Relaxed surfaces of MnTa2O6 (P42/mnm)

Miller indices refer to the conventional cell with roughly a = 4.8 Å, c = 9.3 Å. A slab's termination, or an adsorbate's site, needn't be the most stable one. Unless it was free, the lattice is the bulk crystal's, which may come from another functional.

A (100) slab (8 Mn, 48 O and 16 Ta atoms), relaxed in r2SCAN+U with the first 24 atoms held:
72
Lattice="-9.5604 0 0 -4.7802 -9.3173 0 0 0 24.0498" pbc="T T F"
O -10.099 -7.549 6.093
O -5.319 -7.549 6.093
O -10.094 -1.765 6.093
O -5.315 -1.765 6.094
O -10.479 -4.658 6.338
O -5.699 -4.658 6.338
Mn -9.704 -9.316 7.028
Mn -4.923 -9.316 7.028
Ta -9.751 -6.2 7.251
Ta -4.971 -6.2 7.251
Ta -9.75 -3.116 7.25
Ta -4.97 -3.116 7.25
O -8.504 -4.658 7.835
O -3.724 -4.658 7.835
O -13.259 -7.574 8.103
O -8.478 -7.574 8.103
O -8.478 -1.745 8.106
O -3.697 -1.745 8.105
O -10.972 -6.331 8.657
O -6.192 -6.331 8.657
O -10.971 -2.984 8.657
O -6.19 -2.984 8.658
O -6.312 0 8.719
O -1.531 0 8.719
Ta -12.068 -7.781 9.578
Ta -7.288 -7.78 9.578
Mn -7.352 -4.658 9.57
Mn -2.571 -4.658 9.569
Ta -7.287 -1.537 9.579
Ta -2.507 -1.536 9.578
O -8.174 0.001 10.447
O -3.394 0.001 10.446
O -8.251 -6.359 10.543
O -3.471 -6.358 10.544
O -8.25 -2.959 10.545
O -3.47 -2.959 10.547
O -10.639 -7.618 11.004
O -5.859 -7.618 11.004
O -5.861 -1.7 11.007
O -1.08 -1.7 11.005
O -10.563 -4.658 11.102
O -5.784 -4.658 11.104
Ta -9.679 -6.196 11.973
Ta -4.897 -6.196 11.971
Ta -9.678 -3.123 11.971
Ta -4.896 -3.123 11.972
Mn -4.961 0 11.981
Mn -0.18 0 11.981
O -8.702 -4.659 12.83
O -3.921 -4.659 12.832
O -13.36 -7.643 12.892
O -8.582 -7.642 12.894
O -8.581 -1.674 12.892
O -3.801 -1.672 12.893
O -10.871 -6.402 13.443
O -6.087 -6.405 13.446
O -10.87 -2.914 13.443
O -6.088 -2.914 13.447
O -10.894 -9.316 13.717
O -1.335 0 13.713
Ta -12.141 -7.776 14.301
Ta -7.361 -7.774 14.3
Ta -7.361 -1.542 14.298
Ta -2.579 -1.541 14.298
Mn -7.315 -4.656 14.52
Mn -2.534 -4.658 14.525
O -8.089 -9.316 15.212
O -8.094 0 15.209
O -12.484 -6.425 15.458
O -7.708 -6.421 15.455
O -7.71 -2.892 15.457
O -2.924 -2.891 15.457
